Relaxed structures from a DFT study of the reaction OH* + CF3COOH → O2CCF3* + H2O (surface group's replacement) on hydroxylated bixbyite In2O3(111), with 3.4 bridging OH per nm²

They can include metastable forms and reference structures, such as a clean host or a free molecule. Learned potentials proposed many of the starting structures, and made any amorphous part.

A slab (C2F3H13In48O80), relaxed in r2SCAN+rVV10 with the first 49 atoms held:
146
Lattice="14.3236 0 0 -7.1618 12.4046 0 0 0 27.5" pbc="T T F"
H 4.276 0.312 6.001
H 11.913 3.546 6
H 5.291 8.563 6
H 0.086 6.326 6.257
H -1.729 9.163 6.256
H 1.632 9.319 6.257
O 4.125 0.157 6.938
O 12.12 3.493 6.937
O 5.232 8.755 6.94
O -0.043 6.332 7.211
O 1.694 9.202 7.21
O -1.659 9.272 7.21
O 3.449 5.996 7.622
O -3.696 6.416 7.621
O 0.241 12.394 7.621
O 8.838 3.029 7.812
O 5.363 3.233 7.812
O 7.277 6.14 7.812
O 10.528 0.13 7.859
O 2.008 3.218 7.858
O 8.942 9.052 7.859
In -1.904 5.331 8.169
In 3.492 8.091 8.17
In -1.595 11.385 8.169
In 3.666 1.933 8.328
In 7.031 1.986 8.265
In 10.812 2.209 8.328
In 9.084 5.096 8.264
In 5.364 5.319 8.264
In 7 8.26 8.328
In -0.003 8.269 8.389
In 1.7 5.216 8.525
In -3.497 8.32 8.525
In 1.79 11.269 8.525
In 0.347 2.245 8.673
In -5.394 10.978 8.673
In 5.04 11.583 8.672
O 1.87 0.644 8.817
O 12.826 1.298 8.816
O 6.782 10.46 8.818
O -0.257 4.351 9.133
O 3.517 10.007 9.134
O -3.268 10.448 9.133
O 5.279 0.783 9.196
O 11.002 4.181 9.196
O 5.198 7.437 9.195
O -1.653 7.294 9.305
O 1.667 7.327 9.305
O -0.021 10.185 9.306
O 7.332 2.225 10.336
O 5.457 4.941 10.324
O 8.721 5.177 10.337
O 3.48 2.358 10.516
O 7.451 8.204 10.524
O 10.541 1.826 10.56
O 1.946 4.894 10.685
O -3.912 8.262 10.681
O 1.956 11.648 10.721
O 0.302 2.032 10.837
O -5.562 11.143 10.835
O 5.255 11.649 10.849
In 2.063 0.875 11.146
In 12.555 1.355 11.135
In 5.402 1.305 11.19
In 10.495 4.022 11.208
In 5.571 7.067 11.205
In 6.889 10.181 11.157
In 0.012 4.155 11.305
In -3.586 10.326 11.297
In 3.57 10.327 11.329
In 7.16 4.111 11.365
In 3.818 4.233 11.458
In 1.793 6.946 11.462
In 8.904 6.968 11.46
In -2.063 7.38 11.451
In 0.265 10.48 11.475
In 8.758 1.173 11.553
O -0.28 6.261 11.771
O 1.899 9.035 11.808
O -1.613 9.531 11.75
O -1.919 3.394 11.928
O 5.197 9.042 11.941
O -3.265 12.386 11.926
O 6.865 0.082 12.121
O 10.833 5.902 12.125
O 3.769 6.426 12.119
O 5.59 3.046 12.378
O 8.887 3.247 12.397
O 7 6.012 12.373
O 1.657 1.003 13.283
O 12.722 0.964 13.27
O 7.214 10.47 13.281
O -3.908 10.18 13.442
O 0.284 3.97 13.48
O 3.323 4.097 13.462
O 9.026 7.457 13.464
O 3.614 10.683 13.526
O 9.071 0.728 13.677
O -1.88 7.606 13.745
O 1.492 7.008 13.815
O 0.322 10.251 13.766
In -1.81 9.663 13.934
In -0.334 6.061 13.957
In 2.083 9.11 14.03
In -1.651 3.097 14.085
In 5.388 9.404 14.104
In -3.72 12.349 14.08
In -7.107 12.392 14.187
In 7.122 0.063 14.282
In 3.506 6.079 14.326
In 10.661 6.333 14.32
In 10.999 0.226 14.358
In 5.201 3.201 14.45
In 7.289 6.283 14.449
In 8.76 9.28 14.446
In 1.897 2.954 14.47
In 8.948 2.951 14.479
O 3.819 8.14 14.73
O -1.89 11.588 14.748
O -1.98 5.076 14.788
O 7.012 2.153 14.887
O 10.919 2.301 14.945
O 8.962 5.035 14.892
O 5.471 5.254 14.894
O 3.667 1.847 15.024
O 6.935 8.295 15.037
O 5.605 11.425 15.33
O 0.043 1.949 15.384
O -5.451 11.412 15.38
O 2.186 4.799 15.692
O -4.079 8.131 15.657
H -0.092 1.963 16.338
O 1.715 9.822 16.265
H 5.569 11.417 16.292
H -5.368 11.547 16.33
F -0.985 8.841 16.368
H 2.9 11.157 16.423
O 0.503 11.712 16.44
O 3.236 12.081 16.49
H 2.311 4.804 16.645
H -4.06 8.081 16.616
C 0.704 10.494 16.596
H 9.592 0.16 16.727
C -0.411 9.672 17.296
F -1.375 10.418 17.812
F 0.084 8.888 18.256

A slab (C2F3H11In48O79), relaxed in r2SCAN+rVV10 with the first 49 atoms held:
143
Lattice="14.3236 0 0 -7.1618 12.4046 0 0 0 27.5" pbc="T T F"
H 4.276 0.312 6.001
H 11.913 3.546 6
H 5.291 8.563 6
H 0.086 6.326 6.257
H -1.729 9.163 6.256
H 1.632 9.319 6.257
O 4.125 0.157 6.938
O 12.12 3.493 6.937
O 5.232 8.755 6.94
O -0.043 6.332 7.211
O 1.694 9.202 7.21
O -1.659 9.272 7.21
O 3.449 5.996 7.621
O -3.697 6.417 7.621
O 0.241 12.394 7.621
O 8.838 3.029 7.812
O 5.363 3.233 7.812
O 7.277 6.14 7.812
O 10.528 0.131 7.859
O 2.008 3.218 7.858
O 8.942 9.053 7.859
In -1.904 5.331 8.169
In 3.492 8.091 8.17
In -1.595 11.385 8.169
In 3.666 1.933 8.328
In 7.031 1.986 8.265
In 10.812 2.209 8.328
In 9.084 5.096 8.264
In 5.364 5.319 8.264
In 7 8.26 8.328
In -0.003 8.269 8.389
In 1.7 5.216 8.525
In -3.497 8.32 8.525
In 1.79 11.269 8.525
In 0.347 2.245 8.673
In -5.394 10.978 8.673
In 5.04 11.583 8.672
O 1.87 0.644 8.817
O 12.826 1.298 8.816
O 6.782 10.46 8.818
O -0.257 4.351 9.133
O 3.517 10.007 9.134
O -3.268 10.448 9.133
O 5.279 0.783 9.196
O 11.002 4.181 9.196
O 5.197 7.437 9.195
O -1.653 7.294 9.305
O 1.667 7.327 9.305
O -0.021 10.185 9.306
O 7.33 2.225 10.339
O 5.458 4.944 10.324
O 8.723 5.185 10.338
O 3.477 2.353 10.515
O 7.453 8.207 10.524
O 10.542 1.829 10.552
O 1.942 4.886 10.685
O -3.905 8.27 10.687
O 1.954 11.651 10.712
O 0.297 2.027 10.839
O -5.56 11.14 10.838
O 5.26 11.648 10.844
In 12.547 1.351 11.146
In 2.059 0.874 11.15
In 5.404 1.299 11.194
In 10.497 4.031 11.209
In 5.571 7.067 11.206
In 6.89 10.181 11.163
In 0.004 4.146 11.306
In -3.582 10.329 11.306
In 3.574 10.331 11.313
In 7.163 4.113 11.369
In 8.763 1.18 11.547
In 3.818 4.228 11.455
In 1.786 6.929 11.45
In 8.906 6.974 11.463
In -2.06 7.388 11.455
In 0.265 10.491 11.467
O -0.291 6.255 11.771
O 1.883 9.029 11.773
O -1.601 9.534 11.774
O -1.926 3.391 11.933
O 5.196 9.038 11.943
O -3.267 12.387 11.931
O 6.862 0.068 12.132
O 10.84 5.916 12.132
O 3.765 6.431 12.119
O 5.581 3.051 12.367
O 8.892 3.267 12.399
O 7.001 6.015 12.374
O 1.649 0.997 13.288
O 12.693 0.953 13.281
O 7.203 10.48 13.289
O 0.273 3.959 13.48
O 3.315 4.096 13.458
O 9.024 7.467 13.465
O -3.898 10.182 13.456
O 3.602 10.675 13.483
O 9.075 0.754 13.636
O 1.491 6.988 13.793
O -1.863 7.619 13.789
O 0.365 10.239 13.832
In 2.094 9.084 13.947
In -0.34 6.043 13.955
In -1.786 9.679 13.955
In -1.67 3.079 14.092
In 5.37 9.422 14.109
In -3.719 12.348 14.088
In -7.128 12.4 14.198
In 7.145 0.083 14.307
In 3.497 6.077 14.324
In 10.656 6.341 14.329
In 10.951 0.202 14.395
In 5.195 3.21 14.442
In 7.284 6.288 14.449
In 8.753 9.289 14.449
In 1.891 2.949 14.468
In 8.953 2.952 14.487
O -1.993 5.067 14.78
O 3.786 8.158 14.75
O -1.874 11.601 14.752
O 7.005 2.186 14.858
O 8.96 5.045 14.894
O 5.457 5.268 14.887
O 3.663 1.849 15.022
O 10.912 2.283 14.977
O 6.919 8.301 15.028
O 5.559 11.445 15.336
O 0.035 1.949 15.389
O -5.467 11.414 15.384
O 2.172 4.804 15.687
O -4.088 8.137 15.674
H -0.105 1.953 16.342
H 5.462 11.356 16.29
H -5.389 11.541 16.335
O 2.989 11.674 16.278
O 0.744 11.943 16.332
H 2.303 4.805 16.639
H -4.147 8.039 16.629
C 1.822 11.418 16.647
F 1.429 9.106 16.751
C 1.693 10.175 17.568
F 2.807 9.894 18.238
F 0.687 10.268 18.431

A slab (C2F3H11In48O79), relaxed in r2SCAN+rVV10 with the first 49 atoms held:
143
Lattice="14.3236 0 0 -7.1618 12.4046 0 0 0 27.5" pbc="T T F"
H 4.276 0.312 6.001
H 11.913 3.546 6
H 5.291 8.563 6
H 0.086 6.326 6.257
H -1.729 9.163 6.256
H 1.632 9.319 6.257
O 4.125 0.157 6.938
O 12.12 3.493 6.937
O 5.232 8.755 6.94
O -0.043 6.332 7.211
O 1.694 9.202 7.21
O -1.659 9.272 7.21
O 3.449 5.996 7.621
O -3.697 6.417 7.621
O 0.241 12.394 7.621
O 8.838 3.029 7.812
O 5.363 3.233 7.812
O 7.277 6.14 7.812
O 10.528 0.131 7.859
O 2.008 3.218 7.858
O 8.942 9.053 7.859
In -1.904 5.331 8.169
In 3.492 8.091 8.17
In -1.595 11.385 8.169
In 3.666 1.933 8.328
In 7.031 1.986 8.265
In 10.812 2.209 8.328
In 9.084 5.096 8.264
In 5.364 5.319 8.264
In 7 8.26 8.328
In -0.003 8.269 8.389
In 1.7 5.216 8.525
In -3.497 8.32 8.525
In 1.79 11.269 8.525
In 0.347 2.245 8.673
In -5.394 10.978 8.673
In 5.04 11.583 8.672
O 1.87 0.644 8.817
O 12.826 1.298 8.816
O 6.782 10.46 8.818
O -0.257 4.351 9.133
O 3.517 10.007 9.134
O -3.268 10.448 9.133
O 5.279 0.783 9.196
O 11.002 4.181 9.196
O 5.197 7.437 9.195
O -1.653 7.294 9.305
O 1.667 7.327 9.305
O -0.021 10.185 9.306
O 7.329 2.222 10.339
O 5.456 4.945 10.325
O 8.722 5.186 10.336
O 3.478 2.352 10.516
O 7.451 8.208 10.525
O 10.542 1.829 10.552
O 1.944 4.886 10.684
O -3.906 8.27 10.687
O 1.954 11.651 10.711
O 0.298 2.028 10.839
O -5.561 11.14 10.838
O 5.26 11.648 10.845
In 12.548 1.352 11.145
In 2.06 0.873 11.152
In 5.407 1.295 11.196
In 10.497 4.031 11.209
In 5.57 7.069 11.207
In 6.889 10.181 11.165
In 0.005 4.147 11.305
In -3.583 10.329 11.307
In 3.575 10.334 11.312
In 7.162 4.114 11.367
In 1.786 6.929 11.449
In 8.762 1.181 11.547
In 3.819 4.226 11.457
In 8.905 6.974 11.462
In -2.061 7.388 11.455
In 0.262 10.493 11.464
O -0.29 6.256 11.769
O 1.882 9.031 11.769
O -1.601 9.534 11.775
O -1.924 3.392 11.931
O 5.193 9.039 11.948
O -3.266 12.386 11.932
O 6.864 0.063 12.138
O 10.839 5.916 12.131
O 3.764 6.435 12.123
O 5.583 3.049 12.368
O 8.89 3.269 12.395
O 7 6.015 12.372
O 1.651 0.996 13.29
O 12.697 0.954 13.279
O 7.202 10.48 13.291
O 0.276 3.962 13.479
O 3.317 4.095 13.458
O 9.023 7.469 13.464
O -3.9 10.183 13.457
O 3.6 10.676 13.488
O 9.079 0.754 13.63
O 1.491 6.988 13.792
O -1.865 7.62 13.786
O 0.363 10.229 13.844
In 2.096 9.086 13.935
In -0.341 6.045 13.953
In -1.79 9.678 13.956
In -1.666 3.084 14.09
In 5.367 9.423 14.114
In -3.714 12.347 14.091
In -7.128 12.4 14.201
In 7.164 0.065 14.32
In 3.496 6.075 14.327
In 10.655 6.342 14.329
In 10.954 0.21 14.39
In 5.201 3.205 14.443
In 7.283 6.288 14.448
In 8.751 9.29 14.449
In 1.893 2.948 14.467
In 8.952 2.956 14.482
O -1.992 5.072 14.779
O 3.776 8.162 14.766
O -1.868 11.599 14.756
O 7.011 2.179 14.86
O 8.958 5.048 14.892
O 5.457 5.266 14.885
O 3.665 1.849 15.022
O 10.911 2.297 14.962
O 6.915 8.3 15.027
O 5.555 11.439 15.337
O 0.035 1.951 15.387
O -5.466 11.413 15.385
O 2.173 4.802 15.688
O -4.092 8.137 15.674
H -0.104 1.961 16.341
H 5.448 11.379 16.292
H -5.391 11.538 16.337
O 3.03 11.889 16.353
O 0.766 11.97 16.354
H 2.321 4.79 16.638
H -4.157 8.036 16.628
C 1.886 11.74 16.838
F 1.481 9.808 18.127
C 1.847 11.101 18.253
F 3.037 11.13 18.86
F 0.959 11.705 19.044

A slab (C2F3H11In48O79), relaxed in r2SCAN+rVV10 with the first 49 atoms held:
143
Lattice="14.3236 0 0 -7.1618 12.4046 0 0 0 27.5" pbc="T T F"
H 4.276 0.312 6.001
H 11.913 3.546 6
H 5.291 8.563 6
H 0.086 6.326 6.257
H -1.729 9.163 6.256
H 1.632 9.319 6.257
O 4.125 0.157 6.938
O 12.12 3.493 6.937
O 5.232 8.755 6.94
O -0.043 6.332 7.211
O 1.694 9.202 7.21
O -1.659 9.272 7.21
O 3.449 5.996 7.621
O -3.697 6.417 7.621
O 0.241 12.394 7.621
O 8.838 3.029 7.812
O 5.363 3.233 7.812
O 7.277 6.14 7.812
O 10.528 0.131 7.859
O 2.008 3.218 7.858
O 8.942 9.053 7.859
In -1.904 5.331 8.169
In 3.492 8.091 8.17
In -1.595 11.385 8.169
In 3.666 1.933 8.328
In 7.031 1.986 8.265
In 10.812 2.209 8.328
In 9.084 5.096 8.264
In 5.364 5.319 8.264
In 7 8.26 8.328
In -0.003 8.269 8.389
In 1.7 5.216 8.525
In -3.497 8.32 8.525
In 1.79 11.269 8.525
In 0.347 2.245 8.673
In -5.394 10.978 8.673
In 5.04 11.583 8.672
O 1.87 0.644 8.817
O 12.826 1.298 8.816
O 6.782 10.46 8.818
O -0.257 4.351 9.133
O 3.517 10.007 9.134
O -3.268 10.448 9.133
O 5.279 0.783 9.196
O 11.002 4.181 9.196
O 5.197 7.437 9.195
O -1.653 7.294 9.305
O 1.667 7.327 9.305
O -0.021 10.185 9.306
O 7.329 2.222 10.339
O 5.455 4.944 10.325
O 8.722 5.187 10.336
O 3.478 2.352 10.516
O 7.45 8.209 10.525
O 10.542 1.829 10.553
O 1.944 4.886 10.684
O -3.907 8.27 10.687
O 1.954 11.651 10.712
O 0.298 2.027 10.839
O -5.561 11.14 10.838
O 5.261 11.648 10.845
In 12.548 1.352 11.147
In 2.06 0.874 11.153
In 5.408 1.295 11.197
In 10.496 4.031 11.209
In 5.57 7.069 11.207
In 6.889 10.182 11.166
In 0.006 4.146 11.305
In -3.583 10.329 11.306
In 3.575 10.336 11.313
In 7.161 4.114 11.366
In 1.787 6.928 11.448
In 8.762 1.18 11.547
In 3.819 4.225 11.457
In 8.904 6.974 11.462
In -2.062 7.387 11.455
In 0.262 10.492 11.463
O -0.29 6.256 11.768
O 1.883 9.031 11.768
O -1.602 9.535 11.773
O -1.924 3.394 11.929
O 5.192 9.04 11.949
O -3.266 12.386 11.932
O 6.865 0.062 12.138
O 10.838 5.916 12.131
O 3.764 6.434 12.123
O 5.584 3.048 12.369
O 8.889 3.269 12.395
O 7 6.016 12.372
O 1.652 0.995 13.291
O 12.698 0.956 13.281
O 7.201 10.481 13.292
O 0.275 3.961 13.479
O 3.316 4.094 13.458
O 9.023 7.471 13.463
O -3.9 10.185 13.457
O 3.599 10.677 13.491
O 9.08 0.753 13.631
O 1.491 6.988 13.791
O -1.866 7.62 13.784
O 0.362 10.226 13.841
In 2.098 9.087 13.931
In -0.341 6.046 13.952
In -1.792 9.678 13.955
In -1.667 3.087 14.088
In 5.367 9.423 14.116
In -3.713 12.347 14.091
In -7.128 12.401 14.203
In 7.167 0.059 14.32
In 3.496 6.074 14.326
In 10.654 6.343 14.329
In 10.954 0.212 14.394
In 5.203 3.203 14.444
In 7.282 6.289 14.447
In 8.751 9.291 14.45
In 1.893 2.947 14.468
In 8.951 2.958 14.481
O -1.991 5.074 14.779
O 3.775 8.161 14.765
O -1.867 11.598 14.756
O 7.012 2.174 14.864
O 8.957 5.049 14.891
O 5.457 5.265 14.885
O 3.666 1.848 15.023
O 10.911 2.303 14.954
O 6.914 8.3 15.027
O 5.553 11.44 15.339
O 0.04 1.949 15.39
O -5.467 11.411 15.386
O 2.172 4.803 15.688
O -4.09 8.137 15.674
H -0.097 1.956 16.343
H 5.447 11.384 16.295
H -5.392 11.533 16.339
O 0.775 11.96 16.356
O 3.04 11.958 16.38
H 2.318 4.793 16.638
H -4.156 8.035 16.627
C 1.895 11.823 16.872
C 1.91 11.436 18.376
F 2.817 10.475 18.611
F 0.727 10.998 18.8
F 9.411 0.104 19.112

A slab (C2F3H11In48O79), relaxed in r2SCAN+rVV10 with the first 49 atoms held:
143
Lattice="14.3236 0 0 -7.1618 12.4046 0 0 0 27.5" pbc="T T F"
H 4.276 0.312 6.001
H 11.913 3.546 6
H 5.291 8.563 6
H 0.086 6.326 6.257
H -1.729 9.163 6.256
H 1.632 9.319 6.257
O 4.125 0.157 6.938
O 12.12 3.493 6.937
O 5.232 8.755 6.94
O -0.043 6.332 7.211
O 1.694 9.202 7.21
O -1.659 9.272 7.21
O 3.449 5.996 7.622
O -3.696 6.416 7.621
O 0.241 12.394 7.621
O 8.838 3.029 7.812
O 5.363 3.233 7.812
O 7.277 6.14 7.812
O 10.528 0.13 7.859
O 2.008 3.218 7.858
O 8.942 9.052 7.859
In -1.904 5.331 8.169
In 3.492 8.091 8.17
In -1.595 11.385 8.169
In 3.666 1.933 8.328
In 7.031 1.986 8.265
In 10.812 2.209 8.328
In 9.084 5.096 8.264
In 5.364 5.319 8.264
In 7 8.26 8.328
In -0.003 8.269 8.389
In 1.7 5.216 8.525
In -3.497 8.32 8.525
In 1.79 11.269 8.525
In 0.347 2.245 8.673
In -5.394 10.978 8.673
In 5.04 11.583 8.672
O 1.87 0.644 8.817
O 12.826 1.298 8.816
O 6.782 10.46 8.818
O -0.257 4.351 9.133
O 3.517 10.007 9.134
O -3.268 10.448 9.133
O 5.279 0.783 9.196
O 11.002 4.181 9.196
O 5.198 7.437 9.195
O -1.653 7.294 9.305
O 1.667 7.327 9.305
O -0.021 10.185 9.306
O 7.329 2.222 10.339
O 5.456 4.944 10.325
O 8.722 5.187 10.336
O 3.478 2.352 10.516
O 7.451 8.209 10.525
O 10.542 1.829 10.552
O 1.944 4.886 10.684
O -3.906 8.27 10.687
O 1.954 11.651 10.711
O 0.298 2.028 10.839
O -5.561 11.14 10.838
O 5.26 11.648 10.845
In 12.548 1.352 11.146
In 2.059 0.874 11.152
In 5.407 1.295 11.196
In 10.497 4.031 11.209
In 5.57 7.069 11.206
In 6.889 10.181 11.165
In 0.005 4.147 11.306
In -3.583 10.329 11.306
In 3.575 10.334 11.312
In 7.162 4.114 11.367
In 1.786 6.929 11.449
In 8.762 1.181 11.547
In 3.819 4.226 11.457
In 8.904 6.974 11.462
In -2.061 7.388 11.455
In 0.262 10.492 11.464
O -0.29 6.256 11.769
O 1.882 9.031 11.769
O -1.601 9.534 11.774
O -1.924 3.393 11.93
O 5.193 9.039 11.948
O -3.266 12.386 11.932
O 6.864 0.063 12.138
O 10.839 5.916 12.131
O 3.764 6.434 12.122
O 5.583 3.049 12.368
O 8.89 3.269 12.395
O 7 6.016 12.372
O 1.651 0.996 13.29
O 12.697 0.955 13.28
O 7.201 10.481 13.291
O 0.275 3.961 13.479
O 3.317 4.095 13.458
O 9.023 7.47 13.463
O -3.9 10.183 13.456
O 3.599 10.676 13.488
O 9.079 0.755 13.63
O 1.491 6.988 13.791
O -1.865 7.62 13.786
O 0.363 10.228 13.842
In 2.097 9.086 13.935
In -0.341 6.045 13.953
In -1.791 9.678 13.956
In -1.667 3.084 14.09
In 5.367 9.423 14.114
In -3.714 12.348 14.091
In -7.128 12.4 14.202
In 7.164 0.064 14.319
In 3.496 6.075 14.326
In 10.655 6.342 14.328
In 10.953 0.21 14.391
In 5.201 3.205 14.443
In 7.283 6.289 14.448
In 8.751 9.29 14.449
In 1.892 2.948 14.467
In 8.952 2.957 14.482
O -1.992 5.072 14.779
O 3.776 8.161 14.764
O -1.869 11.599 14.755
O 7.011 2.178 14.861
O 8.958 5.049 14.892
O 5.457 5.267 14.885
O 3.665 1.85 15.023
O 10.911 2.297 14.962
O 6.915 8.3 15.027
O 5.554 11.44 15.337
O 0.036 1.95 15.388
O -5.466 11.413 15.385
O 2.171 4.803 15.687
O -4.091 8.138 15.674
H -0.102 1.958 16.342
H 5.447 11.381 16.293
H -5.391 11.538 16.337
O 3.029 11.894 16.354
O 0.765 11.967 16.352
H 2.313 4.795 16.638
H -4.159 8.035 16.627
C 1.885 11.743 16.839
F 1.655 9.771 18.105
C 1.857 11.098 18.251
F 3.008 11.264 18.909
F 0.872 11.584 19.005

A slab (C2F3H11In48O79), relaxed in r2SCAN+rVV10 with the first 49 atoms held:
143
Lattice="14.3236 0 0 -7.1618 12.4046 0 0 0 27.5" pbc="T T F"
H 4.276 0.312 6.001
H 11.913 3.546 6
H 5.291 8.563 6
H 0.086 6.326 6.257
H -1.729 9.163 6.256
H 1.632 9.319 6.257
O 4.125 0.157 6.938
O 12.12 3.493 6.937
O 5.232 8.755 6.94
O -0.043 6.332 7.211
O 1.694 9.202 7.21
O -1.659 9.272 7.21
O 3.449 5.996 7.622
O -3.696 6.416 7.621
O 0.241 12.394 7.621
O 8.838 3.029 7.812
O 5.363 3.233 7.812
O 7.277 6.14 7.812
O 10.528 0.13 7.859
O 2.008 3.218 7.858
O 8.942 9.052 7.859
In -1.904 5.331 8.169
In 3.492 8.091 8.17
In -1.595 11.385 8.169
In 3.666 1.933 8.328
In 7.031 1.986 8.265
In 10.812 2.209 8.328
In 9.084 5.096 8.264
In 5.364 5.319 8.264
In 7 8.26 8.328
In -0.003 8.269 8.389
In 1.7 5.216 8.525
In -3.497 8.32 8.525
In 1.79 11.269 8.525
In 0.347 2.245 8.673
In -5.394 10.978 8.673
In 5.04 11.583 8.672
O 1.87 0.644 8.817
O 12.826 1.298 8.816
O 6.782 10.46 8.818
O -0.257 4.351 9.133
O 3.517 10.007 9.134
O -3.268 10.448 9.133
O 5.279 0.783 9.196
O 11.002 4.181 9.196
O 5.198 7.437 9.195
O -1.653 7.294 9.305
O 1.667 7.327 9.305
O -0.021 10.185 9.306
O 7.318 2.241 10.33
O 5.453 4.944 10.326
O 8.721 5.204 10.332
O 10.548 1.839 10.532
O 3.479 2.346 10.521
O 7.447 8.216 10.529
O 1.942 4.881 10.686
O -3.906 8.277 10.69
O 1.959 11.646 10.698
O 0.296 2.025 10.842
O -5.562 11.138 10.846
O 5.258 11.648 10.848
In 12.544 1.353 11.147
In 2.058 0.872 11.161
In 5.411 1.288 11.202
In 10.5 4.046 11.208
In 5.565 7.072 11.207
In 6.885 10.185 11.172
In 0.003 4.143 11.309
In -3.58 10.33 11.315
In 3.572 10.335 11.314
In 7.161 4.129 11.368
In 1.786 6.922 11.45
In 8.759 1.195 11.486
In 3.82 4.219 11.458
In 8.903 6.985 11.465
In -2.059 7.393 11.458
In 0.264 10.49 11.457
O -0.293 6.252 11.771
O 1.887 9.026 11.769
O -1.602 9.532 11.784
O -1.93 3.39 11.938
O -3.268 12.384 11.937
O 5.188 9.042 11.951
O 6.873 0.055 12.127
O 10.841 5.928 12.134
O 3.764 6.423 12.123
O 5.597 3.041 12.375
O 8.889 3.304 12.382
O 6.996 6.029 12.375
O 1.649 0.984 13.303
O 12.679 0.95 13.283
O 7.178 10.485 13.315
O 9.117 0.808 13.51
O 0.272 3.95 13.484
O 3.324 4.074 13.458
O 9.022 7.479 13.468
O -3.89 10.192 13.481
O 3.596 10.668 13.508
O 1.49 6.973 13.79
O -1.859 7.621 13.801
O 0.379 10.222 13.823
In 2.099 9.065 13.938
In -0.346 6.035 13.955
In -1.772 9.682 13.972
In -1.676 3.069 14.098
In 5.36 9.413 14.119
In -3.693 12.343 14.099
In 0.013 -0.001 14.214
In 7.264 0.017 14.314
In 3.503 6.049 14.324
In 10.653 6.344 14.331
In 10.908 0.208 14.389
In 5.226 3.167 14.45
In 1.895 2.937 14.467
In 8.959 2.948 14.462
In 7.284 6.284 14.451
In 8.751 9.293 14.466
O 3.783 8.133 14.747
O -1.816 11.617 14.742
O -2.001 5.059 14.774
O 7.043 2.119 14.879
O 8.96 5.041 14.886
O 5.471 5.234 14.884
O 3.671 1.839 15.032
O 10.905 2.268 15
O 6.911 8.298 15.035
O 0.028 1.945 15.395
O -5.493 11.409 15.4
O 5.464 11.49 15.38
O 2.177 4.79 15.687
O -4.104 8.126 15.683
O 1.893 12.026 15.819
H -0.116 1.952 16.348
H 5.453 11.412 16.34
H -5.414 11.528 16.353
H 2.322 4.784 16.637
H -4.14 8.036 16.639
C 1.618 11.281 16.834
O 0.552 10.771 17.106
F 3.513 9.92 17.221
C 2.843 10.978 17.735
F 3.724 12.007 17.776
F 2.504 10.686 18.982

A slab (C2F3H11In48O79), relaxed in r2SCAN+rVV10 with the first 49 atoms held:
143
Lattice="14.3236 0 0 -7.1618 12.4046 0 0 0 27.5" pbc="T T F"
H 4.276 0.312 6.001
H 11.913 3.546 6
H 5.291 8.563 6
H 0.086 6.326 6.257
H -1.729 9.163 6.256
H 1.632 9.319 6.257
O 4.125 0.157 6.938
O 12.12 3.493 6.937
O 5.232 8.755 6.94
O -0.043 6.332 7.211
O 1.694 9.202 7.21
O -1.659 9.272 7.21
O 3.449 5.996 7.621
O -3.697 6.417 7.621
O 0.241 12.394 7.621
O 8.838 3.029 7.812
O 5.363 3.233 7.812
O 7.277 6.14 7.812
O 10.528 0.131 7.859
O 2.008 3.218 7.858
O 8.942 9.053 7.859
In -1.904 5.331 8.169
In 3.492 8.091 8.17
In -1.595 11.385 8.169
In 3.666 1.933 8.328
In 7.031 1.986 8.265
In 10.812 2.209 8.328
In 9.084 5.096 8.264
In 5.364 5.319 8.264
In 7 8.26 8.328
In -0.003 8.269 8.389
In 1.7 5.216 8.525
In -3.497 8.32 8.525
In 1.79 11.269 8.525
In 0.347 2.245 8.673
In -5.394 10.978 8.673
In 5.04 11.583 8.672
O 1.87 0.644 8.817
O 12.826 1.298 8.816
O 6.782 10.46 8.818
O -0.257 4.351 9.133
O 3.517 10.007 9.134
O -3.268 10.448 9.133
O 5.279 0.783 9.196
O 11.002 4.181 9.196
O 5.197 7.437 9.195
O -1.653 7.294 9.305
O 1.667 7.327 9.305
O -0.021 10.185 9.306
O 7.329 2.241 10.328
O 5.465 4.94 10.322
O 8.726 5.19 10.338
O 10.547 1.832 10.547
O 3.478 2.353 10.519
O 7.451 8.212 10.529
O 1.944 4.891 10.685
O -3.914 8.267 10.684
O 1.959 11.643 10.711
O 0.305 2.032 10.838
O -5.566 11.142 10.847
O 5.251 11.648 10.85
In 12.558 1.358 11.123
In 2.061 0.875 11.159
In 5.401 1.304 11.191
In 10.499 4.035 11.209
In 5.574 7.065 11.203
In 6.884 10.187 11.167
In 0.01 4.155 11.307
In -3.587 10.327 11.306
In 3.566 10.315 11.321
In 7.167 4.119 11.37
In 8.757 1.182 11.511
In 3.821 4.231 11.454
In 1.796 6.941 11.466
In 8.905 6.977 11.467
In -2.06 7.386 11.453
In 0.266 10.473 11.471
O -0.287 6.258 11.775
O 1.908 9.026 11.807
O -1.625 9.526 11.756
O -1.922 3.392 11.931
O 5.199 9.04 11.937
O -3.266 12.386 11.937
O 6.869 0.084 12.102
O 10.84 5.915 12.133
O 3.777 6.412 12.11
O 5.595 3.048 12.372
O 8.896 3.263 12.394
O 7.006 6.02 12.378
O 1.653 0.988 13.302
O 12.725 0.962 13.253
O 7.175 10.484 13.321
O 0.283 3.959 13.48
O 3.329 4.081 13.458
O 9.031 7.468 13.473
O -3.903 10.193 13.47
O 3.618 10.669 13.524
O 9.095 0.754 13.598
O 0.319 10.246 13.71
O 1.502 6.986 13.799
O -1.863 7.612 13.786
In -1.79 9.672 13.948
In -0.329 6.051 13.962
In 2.08 9.092 14.049
In -1.653 3.084 14.087
In 5.378 9.383 14.099
In -3.702 12.345 14.096
In -7.128 12.401 14.22
In 7.174 0.052 14.261
In 10.982 0.222 14.282
In 3.513 6.059 14.318
In -3.658 6.336 14.328
In 5.215 3.185 14.446
In 1.902 2.946 14.469
In 8.958 2.941 14.477
In 7.294 6.279 14.456
In 8.762 9.284 14.47
O 3.837 8.11 14.703
O -1.985 5.06 14.78
O -1.849 11.6 14.769
O 7.028 2.138 14.865
O 8.972 5.028 14.887
O 5.482 5.237 14.89
O 3.673 1.841 15.03
O 10.924 2.249 14.973
O 6.935 8.296 15.045
O 0.033 1.95 15.392
O -5.485 11.408 15.407
O 5.463 11.543 15.397
O 2.186 4.787 15.687
O -4.085 8.122 15.672
O 1.229 11.699 16.061
O 1.528 9.472 16.192
H -0.11 1.968 16.344
H -5.395 11.534 16.358
H 5.478 11.487 16.358
C 0.978 10.55 16.491
H 2.318 4.79 16.639
H -4.019 8.093 16.63
F -1.131 9.571 16.965
C -0.19 10.39 17.504
F -0.778 11.539 17.812
F 0.231 9.814 18.638
